Relaxed point defects in RbDy2CuS4 (Cmcm)

Each is one defect in a periodic cell, named by the atoms that it adds and removes. Nearby atoms may have rearranged, and its site needn't be the most stable one. Unless it was free, the lattice is the bulk crystal's, which may come from another functional.

S in place of one Rb atom (Cu10Dy20Rb9S41, charge +1), loosely relaxed in r2SCAN+rVV10:
80
Lattice="-9.8674 -6.8003 0 9.8674 -6.8003 0 0 0 13.6556" pbc="T T T"
S -5.951 -6.763 0.04
S -1.982 -6.778 0.002
S 1.96 -6.78 0.007
S 5.884 -6.778 -0.001
Dy -3.925 -8.619 0.815
Dy 3.91 -8.624 0.817
Dy -2.021 -1.781 0.756
Dy 1.923 -1.721 0.817
Dy -0.005 -8.642 0.85
S 1.951 -10.361 1.494
S -1.967 -10.343 1.478
S -3.974 -3.531 1.478
S 3.934 -3.509 1.458
S -0.026 -3.445 1.515
S -9.04 -6.775 2.856
Cu -5.492 -9.282 3.403
Cu -1.885 -9.064 3.392
Cu 1.965 -9.089 3.402
Cu 5.832 -9.088 3.423
S 7.778 -7.874 3.422
S -3.854 -7.778 3.407
S 0.039 -7.785 3.402
S 3.936 -7.814 3.41
Rb -5.984 -5.356 3.42
Rb -1.949 -5.283 3.419
Rb 1.983 -5.275 3.408
Rb 6.005 -5.339 3.403
Cu -0.03 -2.003 3.466
S -7.628 -8.127 3.563
S -1.974 -10.327 5.321
S 1.963 -10.348 5.322
S -0.003 -3.417 5.339
S -3.971 -3.54 5.356
S 3.905 -3.477 5.365
Dy 0.002 -8.642 5.949
Dy -3.918 -8.602 5.992
Dy 3.908 -8.622 5.997
Dy -2.018 -1.778 6.062
Dy 1.954 -1.779 6.269
S -5.932 -6.767 6.844
S -1.975 -6.77 6.82
S 1.962 -6.764 6.816
S 5.899 -6.77 6.823
S 9.847 -6.798 6.911
Dy -1.977 -11.717 7.647
Dy 1.956 -11.715 7.66
Dy -3.965 -4.962 7.677
Dy -0.031 -4.996 7.678
Dy 3.956 -4.981 7.673
S -3.973 -10.023 8.31
S -0.006 -10.007 8.313
S 3.947 -10.019 8.326
S -1.979 -3.25 8.324
S 1.96 -3.287 8.39
Cu -0.006 -11.306 10.228
Rb -1.991 -8.24 10.238
Rb 1.963 -8.23 10.243
S -3.97 -5.758 10.246
S -7.901 -5.734 10.22
S 3.931 -5.742 10.243
S 7.874 -5.716 10.205
Cu -5.93 -4.508 10.239
Cu -2.007 -4.533 10.246
Cu 5.902 -4.506 10.23
Rb -0.032 -1.429 10.239
Rb -5.948 -8.232 10.275
Rb 5.917 -8.224 10.25
S -0.032 -5.752 10.253
Cu 1.941 -4.568 10.292
S -3.969 -10.027 12.148
S -0.009 -10.027 12.148
S 3.93 -10.041 12.159
S -2.002 -3.263 12.164
S 1.95 -3.234 12.194
Dy 1.934 -11.755 12.806
Dy -1.979 -11.748 12.796
Dy -3.974 -4.975 12.824
Dy 3.938 -4.951 12.821
Dy -0.01 -4.959 12.851
S -0.085 -0.071 13.327

S in place of one Rb atom (Cu10Dy20Rb9S41, charge -1), loosely relaxed in r2SCAN+rVV10:
80
Lattice="-9.8674 -6.8003 0 9.8674 -6.8003 0 0 0 13.6556" pbc="T T T"
S -1.98 -6.769 0.034
S 1.97 -6.767 0.026
S -5.932 -6.769 0.087
S -0.333 -12.85 0.938
Dy -3.941 -8.567 0.898
Dy 0.004 -8.6 0.908
Dy 3.957 -8.599 0.881
Dy 2.062 -1.916 0.946
Dy -1.907 -1.735 0.89
S 1.984 -10.266 1.525
S -2.005 -10.236 1.543
S 0.003 -3.559 1.519
S 4.012 -3.59 1.539
S -3.911 -3.476 1.506
S -7.919 -7.812 3.448
S 3.95 -7.812 3.449
Rb -6.004 -5.315 3.419
Rb -2.002 -5.313 3.435
Cu 0.015 -2.281 3.439
Cu -5.949 -9.073 3.455
Cu -1.983 -8.992 3.472
Cu 1.921 -9.045 3.465
Cu 5.937 -9.036 3.459
S -3.994 -7.787 3.467
S -0.013 -7.759 3.459
S 7.934 -7.835 3.481
Rb 1.99 -5.331 3.458
Rb 6.028 -5.349 3.454
S 1.945 -10.351 5.359
S -1.97 -10.333 5.353
S -3.967 -3.554 5.363
S -0.004 -3.556 5.371
S 3.949 -3.548 5.37
Dy -0.007 -8.653 5.988
Dy -3.94 -8.632 6.01
Dy 3.924 -8.643 5.994
Dy -1.978 -1.821 5.993
Dy 1.957 -1.806 5.992
S -5.935 -6.803 6.874
S -1.981 -6.802 6.867
S 1.963 -6.802 6.863
S 5.917 -6.802 6.867
S -0.016 -0.021 6.92
Dy -1.974 -11.757 7.678
Dy 1.952 -11.761 7.69
Dy -3.97 -4.974 7.695
Dy -0.015 -4.981 7.69
Dy 3.947 -4.978 7.688
S -3.961 -10.049 8.349
S -0.013 -10.036 8.35
S 3.94 -10.037 8.339
S -2.004 -3.269 8.318
S 1.979 -3.268 8.313
Rb -0.029 -1.465 10.045
Rb -5.966 -8.222 10.25
Cu 1.969 -4.524 10.249
Cu -0.024 -11.309 10.287
Rb 5.913 -8.256 10.289
Rb -1.995 -8.233 10.256
Rb 1.968 -8.249 10.277
S -0.013 -5.755 10.262
S 3.94 -5.763 10.26
S -7.913 -5.72 10.275
S -3.966 -5.749 10.277
S 7.872 -5.738 10.282
Cu -5.925 -4.504 10.264
Cu -1.983 -4.509 10.261
Cu 5.899 -4.506 10.279
S 3.898 -10.072 12.218
S -4.005 -9.986 12.188
S -0.016 -10.013 12.201
S 1.976 -3.261 12.175
S -1.992 -3.245 12.194
Dy -2.05 -11.66 12.836
Dy -0.02 -4.952 12.829
Dy 3.925 -4.973 12.824
Dy 1.9 -11.783 12.907
Dy -3.97 -4.947 12.852
S 0.274 -0.547 13.051
S 5.913 -6.787 13.624

S in place of one Rb atom (Cu10Dy20Rb9S41, charge -3), loosely relaxed in r2SCAN+rVV10:
80
Lattice="-9.8674 -6.8003 0 9.8674 -6.8003 0 0 0 13.6556" pbc="T T T"
S 1.977 -6.753 0.018
S -5.909 -6.709 0.035
Dy -3.994 -8.517 0.831
Dy 1.96 -1.778 0.807
Dy 0.005 -8.558 0.87
Dy 3.962 -8.623 0.855
Dy -1.829 -1.539 0.918
S 1.949 -10.296 1.488
S -2.038 -9.993 1.484
S -3.92 -3.475 1.487
S 0.022 -3.501 1.493
S 3.965 -3.505 1.497
S -1.059 -12.784 1.698
Cu 1.924 -9.052 3.428
Cu -5.964 -9.018 3.429
S -7.954 -7.798 3.421
S 3.935 -7.81 3.443
Rb 6.122 -5.374 3.366
Rb -6.048 -5.32 3.378
Rb -1.998 -5.266 3.398
Rb 2.018 -5.304 3.389
Cu 5.793 -9.157 3.49
Cu -1.969 -8.975 3.506
S -3.996 -7.749 3.46
S 0.004 -7.732 3.461
Cu 0.021 -2.3 3.473
S 7.818 -8.092 3.608
S 1.943 -10.348 5.333
S 3.961 -3.552 5.328
S -1.969 -10.344 5.358
S -4.021 -3.641 5.41
S 0.023 -3.607 5.391
Dy 1.957 -1.823 5.95
Dy -0.015 -8.651 5.965
Dy 3.93 -8.656 5.987
Dy -3.936 -8.637 5.969
Dy -1.992 -1.881 6.052
S -5.943 -6.822 6.873
S -1.98 -6.815 6.879
S 1.978 -6.814 6.865
S 5.919 -6.82 6.877
S -0.005 -0.037 6.915
Dy -1.968 -11.774 7.725
Dy 1.955 -11.763 7.661
Dy -3.977 -5.009 7.722
Dy 0.007 -5.007 7.704
Dy 3.964 -4.978 7.673
S -3.959 -10.034 8.325
S 0.001 -10.027 8.328
S 3.948 -10.04 8.339
S 1.997 -3.282 8.307
S -1.991 -3.326 8.358
Rb 0.011 -1.471 10.062
S 3.966 -5.773 10.231
S -7.871 -5.714 10.2
Cu 1.979 -4.56 10.233
Cu 0.006 -11.311 10.253
Rb -5.949 -8.252 10.291
Rb -1.981 -8.28 10.293
Rb 1.989 -8.265 10.278
Rb 5.953 -8.24 10.271
S -3.942 -5.785 10.293
S 0.008 -5.8 10.27
S 7.901 -5.726 10.289
Cu -5.887 -4.522 10.256
Cu -1.956 -4.542 10.305
Cu 5.922 -4.509 10.254
S -3.906 -10.065 12.212
S 0.005 -10.042 12.202
S 3.938 -10.041 12.172
S 2.014 -3.303 12.157
S -1.949 -3.209 12.187
Dy 1.934 -11.799 12.832
Dy 3.997 -4.968 12.827
Dy 0.003 -4.921 12.837
Dy -3.922 -4.89 12.856
S 0.315 -0.343 12.915
Dy -1.852 -11.84 13.094
S 5.826 -6.861 13.512
S -1.966 -6.705 13.653

S in place of one Rb atom (Cu10Dy20Rb9S41, charge -2, atomic moments summing to 0.7 μB), loosely relaxed in r2SCAN+rVV10:
80
Lattice="-9.8674 -6.8003 0 9.8674 -6.8003 0 0 0 13.6556" pbc="T T T"
S -5.942 -6.759 0.044
S -1.989 -6.759 0.03
S 1.97 -6.755 0.037
S 5.931 -6.758 0.038
Dy -3.985 -8.592 0.875
Dy -0.008 -8.595 0.912
Dy 3.971 -8.589 0.872
Dy -1.871 -1.664 0.865
Dy 1.846 -1.657 0.864
S 0.009 -12.919 1.319
S -2.02 -10.214 1.534
S 2.005 -10.21 1.523
S -3.903 -3.463 1.495
S -0.009 -3.501 1.503
S 3.879 -3.457 1.497
Rb -6.032 -5.324 3.395
Rb -2.009 -5.304 3.405
Rb 1.99 -5.3 3.405
Rb 6.011 -5.324 3.401
Cu -5.938 -9.042 3.468
Cu -1.952 -9.011 3.481
Cu 1.928 -9.023 3.477
Cu 5.887 -9.05 3.464
S -7.926 -7.841 3.494
S -3.975 -7.788 3.457
S 3.941 -7.782 3.453
S 7.879 -7.843 3.49
S -0.008 -7.739 3.468
Cu -0.024 -2.27 3.473
S 1.949 -10.351 5.357
S -1.968 -10.347 5.358
S -3.982 -3.575 5.361
S -0.013 -3.58 5.37
S 3.959 -3.573 5.363
Dy -0.006 -8.658 5.985
Dy -3.941 -8.648 5.993
Dy 3.923 -8.644 5.991
Dy -1.987 -1.822 5.984
Dy 1.964 -1.829 5.984
S -5.936 -6.819 6.876
S -1.986 -6.817 6.865
S 1.97 -6.813 6.869
S 5.915 -6.814 6.879
S -0.004 -0.011 6.884
Dy -1.974 -11.768 7.704
Dy 1.957 -11.764 7.705
Dy -3.978 -4.995 7.696
Dy -0.011 -5.008 7.686
Dy 3.962 -4.995 7.698
S -3.963 -10.04 8.342
S -0.008 -10.026 8.347
S 3.95 -10.037 8.34
S -2.011 -3.303 8.3
S 1.997 -3.306 8.303
Rb -0.007 -1.481 9.901
Cu -0.009 -11.307 10.269
Rb -5.949 -8.253 10.297
Rb -1.994 -8.266 10.297
Rb 1.976 -8.262 10.296
Rb 5.936 -8.253 10.296
S -3.96 -5.771 10.278
S -0.012 -5.781 10.259
S 3.942 -5.768 10.279
S -7.894 -5.717 10.27
S 7.876 -5.719 10.269
Cu -5.903 -4.508 10.264
Cu -1.976 -4.529 10.252
Cu 1.956 -4.532 10.256
Cu 5.891 -4.511 10.271
S -3.899 -10.078 12.229
S 3.884 -10.077 12.224
S -0.005 -10.043 12.225
S -1.997 -3.266 12.18
S 1.984 -3.262 12.18
S -0.021 -0.468 12.724
Dy -3.973 -4.924 12.847
Dy -0.009 -4.931 12.819
Dy 3.954 -4.926 12.853
Dy -1.857 -11.843 12.971
Dy 1.842 -11.846 12.967

S in place of one Dy atom (Cu10Dy19Rb10S41, charge +1), loosely relaxed in r2SCAN+rVV10:
80
Lattice="-9.8674 -6.8003 0 9.8674 -6.8003 0 0 0 13.6556" pbc="T T T"
S 0.001 -0.002 0.032
S -5.954 -6.771 0.058
S 5.946 -6.768 0.056
S -0.004 -9.123 0.783
Dy -3.921 -8.486 0.796
Dy 3.922 -8.489 0.797
Dy -1.975 -1.871 0.868
Dy 1.974 -1.876 0.869
S -1.693 -10.213 1.435
S 1.691 -10.21 1.433
S -0.003 -3.566 1.498
S -4.033 -3.511 1.479
S 4.033 -3.511 1.48
S -0.001 -7.926 3.308
Cu -5.936 -9.082 3.42
Cu -1.987 -9.079 3.429
Cu 1.986 -9.073 3.431
Cu 5.934 -9.085 3.42
S -3.941 -7.861 3.406
S 3.942 -7.86 3.407
S -7.893 -7.843 3.421
S 7.892 -7.843 3.422
Rb -1.969 -5.371 3.378
Rb 1.964 -5.369 3.378
Rb -5.925 -5.348 3.427
Rb 5.922 -5.348 3.427
Cu -0.001 -2.289 3.418
Rb -0.001 -12.187 3.489
S -1.983 -10.357 5.329
S 1.979 -10.357 5.327
S -3.947 -3.555 5.342
S -0.002 -3.564 5.339
S 3.944 -3.555 5.341
Dy 0.001 -8.616 5.945
Dy -3.962 -8.621 5.994
Dy 3.959 -8.622 5.994
Dy -1.965 -1.845 5.987
Dy 1.966 -1.845 5.986
S -0.001 -13.596 6.842
S -5.928 -6.796 6.838
S -1.966 -6.805 6.807
S 1.966 -6.802 6.81
S 5.924 -6.797 6.836
Dy -1.992 -11.761 7.626
Dy 1.989 -11.76 7.625
Dy -3.936 -4.968 7.677
Dy -0.003 -4.976 7.681
Dy 3.934 -4.966 7.677
S -3.94 -10.046 8.324
S 0 -10.044 8.328
S 3.941 -10.047 8.324
S -1.972 -3.244 8.318
S 1.972 -3.245 8.317
Cu 0 -11.417 10.179
S -7.902 -5.738 10.247
S -3.958 -5.743 10.243
S 0 -5.744 10.25
S 3.958 -5.742 10.241
S 7.901 -5.739 10.247
Cu -1.977 -4.507 10.248
Cu 1.978 -4.508 10.247
Rb -0.002 -1.458 10.24
Rb -5.918 -8.25 10.251
Rb 5.917 -8.25 10.253
Rb -1.968 -8.225 10.277
Rb 1.967 -8.227 10.278
Cu -5.924 -4.509 10.257
Cu 5.926 -4.509 10.257
S -3.88 -10.055 12.206
S 3.881 -10.056 12.207
S -1.951 -3.238 12.179
S 1.949 -3.236 12.176
S 0 -10.092 12.273
Dy -2.005 -11.882 12.781
Dy 2.002 -11.88 12.782
Dy -3.925 -4.929 12.806
Dy 3.921 -4.927 12.804
Dy -0.001 -5.057 12.852
S -2.066 -6.733 13.623
S 2.065 -6.735 13.629

S in place of one Dy atom (Cu10Dy19Rb10S41, charge -1), loosely relaxed in r2SCAN+rVV10:
80
Lattice="-9.8674 -6.8003 0 9.8674 -6.8003 0 0 0 13.6556" pbc="T T T"
S -5.91 -6.814 0.01
S 2.127 -6.458 0.045
S -0.017 -0.021 -0.001
S 0.822 -9.203 0.409
Dy 3.709 -8.554 0.733
Dy -2.059 -1.845 0.836
Dy -3.77 -8.63 0.869
Dy 1.98 -1.837 0.853
S -4.07 -3.493 1.452
S -0.036 -3.505 1.493
S 3.972 -3.461 1.506
S 1.899 -10.558 1.554
S -2.06 -10.473 1.576
Rb -1.961 -5.367 3.338
Cu -1.943 -9.089 3.414
Cu 1.909 -9.093 3.387
Cu 5.892 -9.081 3.408
Cu -5.939 -9.006 3.437
S -0.004 -7.867 3.445
S 3.888 -7.889 3.366
S -7.928 -7.796 3.426
S -3.925 -7.826 3.445
S 7.841 -7.835 3.413
Rb -5.886 -5.365 3.433
Rb 1.947 -5.356 3.361
Rb 5.832 -5.363 3.436
Cu -0.034 -2.246 3.422
Rb -0.097 -12.162 3.498
S 1.974 -10.364 5.327
S -3.952 -3.552 5.337
S -0.014 -3.546 5.335
S 3.926 -3.535 5.344
S -2 -10.358 5.385
Dy -0.018 -8.596 5.922
Dy -3.949 -8.619 5.978
Dy 3.937 -8.616 5.953
Dy -1.985 -1.826 5.971
Dy 1.96 -1.821 5.974
S -5.931 -6.787 6.831
S 1.983 -6.792 6.849
S 5.915 -6.798 6.846
S 9.85 -6.794 6.847
S -1.983 -6.799 6.856
Dy 1.981 -11.753 7.632
Dy -1.989 -11.753 7.7
Dy -3.946 -4.97 7.673
Dy -0.008 -4.972 7.679
Dy 3.938 -4.957 7.681
S -3.947 -10.033 8.324
S 3.939 -10.029 8.304
S -1.984 -3.238 8.309
S 1.963 -3.232 8.309
S 0.021 -10.051 8.355
Cu 0.054 -11.445 10.166
Rb -5.882 -8.275 10.247
S -7.863 -5.826 10.196
S -3.96 -5.743 10.231
S 0.001 -5.731 10.25
S 3.959 -5.719 10.244
Cu -5.938 -4.512 10.215
Cu -1.984 -4.512 10.241
Cu 1.976 -4.501 10.247
Rb -0.036 -1.467 10.241
Rb -1.943 -8.233 10.296
Rb 1.971 -8.215 10.274
Rb 5.918 -8.23 10.267
S 7.926 -5.695 10.331
Cu 5.939 -4.503 10.259
S 1.941 -3.172 12.143
S 3.862 -10.081 12.156
S -3.858 -9.994 12.168
S -1.987 -3.232 12.165
S 0.054 -10.149 12.278
Dy 2.043 -11.972 12.75
Dy -3.932 -4.964 12.826
Dy 3.956 -4.825 12.808
Dy -0.007 -5.019 12.873
Dy -2.058 -11.808 13.006
S 5.851 -6.828 13.636
S -2.06 -6.701 13.607

S in place of one Dy atom (Cu10Dy19Rb10S41, charge -3), relaxed in r2SCAN+rVV10:
80
Lattice="-9.8674 -6.8003 0 9.8674 -6.8003 0 0 0 13.6556" pbc="T T T"
S 5.906 -6.787 0.012
Dy 3.681 -8.627 0.819
Dy -2.051 -1.82 0.811
Dy 1.974 -1.822 0.818
Dy -3.824 -8.637 0.852
S 1.244 -7.078 0.941
S 2.039 -10.498 1.55
S -2.06 -10.418 1.532
S 3.918 -3.56 1.507
S -4.037 -3.489 1.469
S -0.031 -3.516 1.5
Rb -0.031 -12.125 3.348
Rb -1.974 -5.387 3.323
Cu -5.932 -9.084 3.417
Cu -1.951 -9.097 3.407
Cu 1.906 -9.149 3.431
Cu 5.894 -9.077 3.423
S -3.955 -7.859 3.44
S 3.901 -7.869 3.43
S -7.917 -7.849 3.431
S 7.868 -7.843 3.426
Rb -5.904 -5.381 3.409
Rb 5.876 -5.373 3.402
Cu -0.029 -2.283 3.443
S -0.023 -7.865 3.512
Rb 1.944 -5.348 3.554
S -3.949 -3.588 5.336
S -2.013 -10.406 5.36
S 1.969 -10.42 5.368
S -0.035 -3.561 5.37
S 3.937 -3.552 5.361
Dy -0.018 -8.668 5.933
Dy 3.915 -8.674 5.948
Dy -3.931 -8.648 5.975
Dy -2.006 -1.839 5.976
Dy 1.955 -1.831 5.981
S -5.928 -6.833 6.835
S 5.884 -6.83 6.835
S -0.024 -0.035 6.838
S -1.989 -6.824 6.871
S 1.972 -6.821 6.862
Dy -1.996 -11.814 7.716
Dy 1.948 -11.819 7.713
Dy -3.958 -5.007 7.687
Dy -0.021 -4.997 7.716
Dy 3.934 -4.985 7.688
S -3.955 -10.053 8.322
S -0.036 -10.122 8.315
S 3.949 -10.089 8.301
S -2 -3.256 8.325
S 1.958 -3.249 8.315
Rb 1.925 -8.324 10.041
S -7.912 -5.829 10.24
S -3.973 -5.792 10.232
S 3.952 -5.751 10.227
Cu -5.964 -4.583 10.227
Cu -2.015 -4.551 10.245
Cu 1.971 -4.515 10.238
Cu 5.934 -4.535 10.241
Cu -0.031 -11.375 10.277
Rb -5.938 -8.273 10.281
Rb 5.886 -8.283 10.311
Rb -1.933 -8.247 10.281
S 7.857 -5.821 10.257
S -0.013 -5.746 10.262
Rb -0.026 -1.493 10.306
S 3.89 -10.061 12.125
S -3.879 -9.982 12.12
S 0.011 -10.08 12.151
S -1.951 -3.32 12.199
S 1.941 -3.301 12.204
S 2.29 -6.879 12.778
Dy -4 -4.968 12.835
Dy 4.067 -4.859 12.82
Dy -1.917 -11.69 12.894
Dy 1.924 -11.719 12.884
Dy 0 -5.198 12.975
S -5.952 -6.846 13.641
S -2.175 -6.72 13.618
S -0.026 -0.032 13.652

S in place of one Dy atom (Cu10Dy19Rb10S41, charge -2, atomic moments summing to 0.8 μB), loosely relaxed in r2SCAN+rVV10:
80
Lattice="-9.8674 -6.8003 0 9.8674 -6.8003 0 0 0 13.6556" pbc="T T T"
S 5.914 -6.782 0.023
S -0.029 -0.033 0
Dy -3.824 -8.615 0.833
Dy 3.685 -8.602 0.788
Dy -2.046 -1.821 0.808
Dy 1.965 -1.822 0.815
S 1.24 -7.073 0.924
S 2.03 -10.495 1.542
S -2.05 -10.412 1.53
S -4.048 -3.478 1.468
S -0.031 -3.515 1.497
S 3.93 -3.55 1.5
Rb -1.969 -5.383 3.318
Rb -0.032 -12.143 3.361
Cu 1.897 -9.154 3.376
Cu -5.922 -9.085 3.416
Cu -1.949 -9.102 3.378
Cu 5.884 -9.066 3.42
S -7.909 -7.862 3.434
S -3.937 -7.866 3.447
S 3.878 -7.876 3.434
S 7.863 -7.854 3.429
Rb -5.895 -5.395 3.411
Rb 5.867 -5.39 3.408
Cu -0.027 -2.285 3.441
S -0.017 -7.892 3.531
Rb 1.942 -5.334 3.547
S -3.952 -3.586 5.33
S -2.011 -10.396 5.352
S 1.963 -10.403 5.354
S -0.039 -3.568 5.368
S 3.941 -3.555 5.359
Dy -3.937 -8.654 6
Dy -0.02 -8.674 5.993
Dy 3.924 -8.673 5.972
Dy -2.001 -1.848 5.987
Dy 1.952 -1.845 5.99
S -5.93 -6.833 6.832
S 5.886 -6.832 6.833
S -0.023 -0.032 6.838
S -1.984 -6.826 6.868
S 1.963 -6.821 6.854
Dy -1.998 -11.817 7.711
Dy 1.947 -11.82 7.701
Dy -3.958 -5.001 7.684
Dy -0.023 -4.984 7.719
Dy 3.936 -4.982 7.69
S -3.949 -10.058 8.329
S -0.038 -10.138 8.33
S 3.943 -10.092 8.301
S -2.002 -3.253 8.328
S 1.962 -3.25 8.32
Rb 1.92 -8.32 10.049
S -7.911 -5.835 10.231
S -3.975 -5.78 10.229
S 3.955 -5.746 10.226
Cu -5.967 -4.58 10.226
Cu -2.013 -4.542 10.25
Cu 1.973 -4.514 10.243
Cu 5.939 -4.54 10.246
Cu -0.019 -11.386 10.301
Rb -5.928 -8.279 10.282
Rb 5.884 -8.278 10.306
Rb -1.931 -8.244 10.292
S 7.863 -5.823 10.258
S -0.014 -5.737 10.26
Rb -0.021 -1.494 10.301
S 3.882 -10.066 12.125
S -3.878 -9.989 12.129
S 0.011 -10.087 12.166
S -1.959 -3.307 12.198
S 1.942 -3.294 12.207
S 2.288 -6.861 12.772
Dy -3.996 -4.971 12.835
Dy 4.065 -4.859 12.816
Dy -1.914 -11.704 12.886
Dy 1.92 -11.737 12.865
Dy -0.007 -5.185 12.965
S -2.166 -6.713 13.631
S -5.965 -6.841 13.651

S in place of one Cu atom (Cu9Dy20Rb10S41, charge +3), loosely relaxed in r2SCAN+rVV10:
80
Lattice="-9.8674 -6.8003 0 9.8674 -6.8003 0 0 0 13.6556" pbc="T T T"
S 0.004 -13.581 0.02
S -5.92 -6.776 0.018
S -1.968 -6.788 0.017
S 1.973 -6.79 0.019
S 5.924 -6.777 0.017
Dy -2.028 -1.792 0.609
Dy 2.034 -1.794 0.609
Dy -3.919 -8.627 0.822
Dy 0.003 -8.635 0.849
Dy 3.926 -8.628 0.824
S 0.001 -3.446 1.333
S -1.973 -10.35 1.494
S 1.976 -10.35 1.493
S -3.922 -3.521 1.461
S 3.925 -3.522 1.459
Rb 0.003 -12.188 3.411
Cu -5.812 -9.133 3.411
Cu -1.962 -9.082 3.413
Cu 1.97 -9.083 3.414
Cu 5.815 -9.133 3.412
S -7.872 -8.049 3.431
S 7.87 -8.041 3.434
S -3.952 -7.831 3.415
S 0.004 -7.825 3.412
S 3.958 -7.827 3.414
Rb -5.94 -5.352 3.41
Rb -1.97 -5.334 3.398
Rb 1.971 -5.332 3.398
Rb 5.944 -5.347 3.411
S -0.005 -2.308 3.486
S -1.972 -10.358 5.331
S 1.976 -10.357 5.331
S -3.921 -3.519 5.369
S 3.922 -3.519 5.369
S 0.001 -3.361 5.437
Dy -3.911 -8.634 6.002
Dy 0.002 -8.642 5.968
Dy 3.917 -8.631 6.001
Dy -2.067 -1.747 6.227
Dy 2.07 -1.746 6.226
S 0.002 -13.569 6.814
S -5.901 -6.765 6.817
S -1.965 -6.78 6.796
S 1.966 -6.78 6.795
S 5.908 -6.766 6.819
Dy -1.968 -11.708 7.701
Dy 1.971 -11.708 7.702
Dy -3.95 -4.978 7.687
Dy 3.956 -4.98 7.685
Dy 0.001 -5.107 7.755
S -3.967 -10.031 8.32
S 0.002 -10.01 8.326
S 3.973 -10.031 8.32
S -1.921 -3.294 8.347
S 1.926 -3.295 8.347
Cu 0.002 -11.308 10.241
Rb -5.924 -8.243 10.242
Rb 5.929 -8.243 10.24
S 0.003 -5.85 10.239
S -3.954 -5.773 10.238
S 3.96 -5.775 10.236
S -7.887 -5.742 10.241
S 7.891 -5.742 10.24
Cu -1.96 -4.593 10.232
Cu 1.97 -4.595 10.23
Cu -5.915 -4.507 10.242
Cu 5.92 -4.506 10.242
Rb 0.001 -1.413 10.241
Rb -2.007 -8.28 10.253
Rb 2.013 -8.28 10.253
S -1.945 -3.296 12.111
S 1.951 -3.296 12.108
S -3.964 -10.044 12.17
S 0.004 -10.025 12.162
S 3.97 -10.044 12.17
Dy -1.964 -11.725 12.791
Dy 1.967 -11.724 12.79
Dy 0.003 -5.079 12.757
Dy -3.956 -4.993 12.797
Dy 3.959 -4.993 12.796

S in place of one Cu atom (Cu9Dy20Rb10S41, charge +1), loosely relaxed in r2SCAN+rVV10:
80
Lattice="-9.8674 -6.8003 0 9.8674 -6.8003 0 0 0 13.6556" pbc="T T T"
S 5.936 -6.814 0.001
S -0.001 -0.006 0.021
Dy -1.968 -1.883 0.704
Dy -3.931 -8.631 0.827
Dy 0.003 -8.641 0.842
Dy 3.939 -8.63 0.824
Dy 1.972 -1.871 0.75
S -3.949 -3.555 1.45
S -0.003 -3.564 1.357
S -1.973 -10.36 1.493
S 1.979 -10.358 1.492
S 3.956 -3.553 1.456
Rb -1.956 -5.323 3.341
Rb 1.96 -5.319 3.344
Rb 0.008 -12.143 3.407
Cu -5.794 -9.11 3.388
Cu -1.956 -9.084 3.415
Cu 1.962 -9.083 3.414
Cu 5.776 -9.133 3.393
S -7.722 -7.853 3.408
S 7.702 -7.861 3.399
S -3.909 -7.825 3.408
S 0.003 -7.836 3.409
S 3.919 -7.822 3.407
Rb -5.874 -5.32 3.422
Rb 5.881 -5.307 3.422
S -0.107 -1.852 3.933
S -1.97 -10.362 5.34
S 1.983 -10.36 5.339
S -0.002 -3.609 5.329
S -3.902 -3.514 5.349
S 3.922 -3.523 5.346
Dy -3.933 -8.63 5.981
Dy 0.008 -8.631 5.969
Dy 3.947 -8.629 5.982
Dy -1.971 -1.757 6.123
Dy 1.999 -1.762 6.073
S -5.925 -6.79 6.823
S -1.968 -6.799 6.815
S 1.978 -6.795 6.811
S 5.933 -6.787 6.828
S 0.009 -13.589 6.958
Dy -1.97 -11.729 7.707
Dy 1.98 -11.731 7.704
Dy 0.001 -5.05 7.735
Dy -3.949 -4.981 7.659
Dy 3.952 -4.973 7.661
S -3.96 -10.036 8.315
S 0.007 -10.021 8.325
S 3.973 -10.038 8.314
S -1.951 -3.279 8.321
S 1.952 -3.274 8.303
Cu 0.005 -11.314 10.243
Rb -5.926 -8.258 10.233
Rb 5.925 -8.251 10.235
S -7.887 -5.754 10.248
S -3.958 -5.784 10.216
S 0.012 -5.816 10.219
S 3.961 -5.773 10.22
Cu -1.967 -4.59 10.218
Cu 1.979 -4.561 10.221
Cu -5.914 -4.518 10.237
Cu 5.925 -4.516 10.238
Rb 0.006 -1.443 10.246
Rb -1.987 -8.271 10.253
Rb 2 -8.271 10.253
S 7.896 -5.755 10.251
S -1.985 -3.293 12.104
S 1.99 -3.28 12.122
S -3.944 -10.058 12.167
S 0.005 -10.056 12.172
S 3.952 -10.06 12.166
Dy -1.969 -11.77 12.815
Dy 1.974 -11.774 12.814
Dy -3.967 -5.009 12.789
Dy 0.007 -5.013 12.802
Dy 3.965 -5 12.792
S -1.971 -6.817 13.636
S 1.976 -6.818 13.638
S -5.927 -6.817 13.653
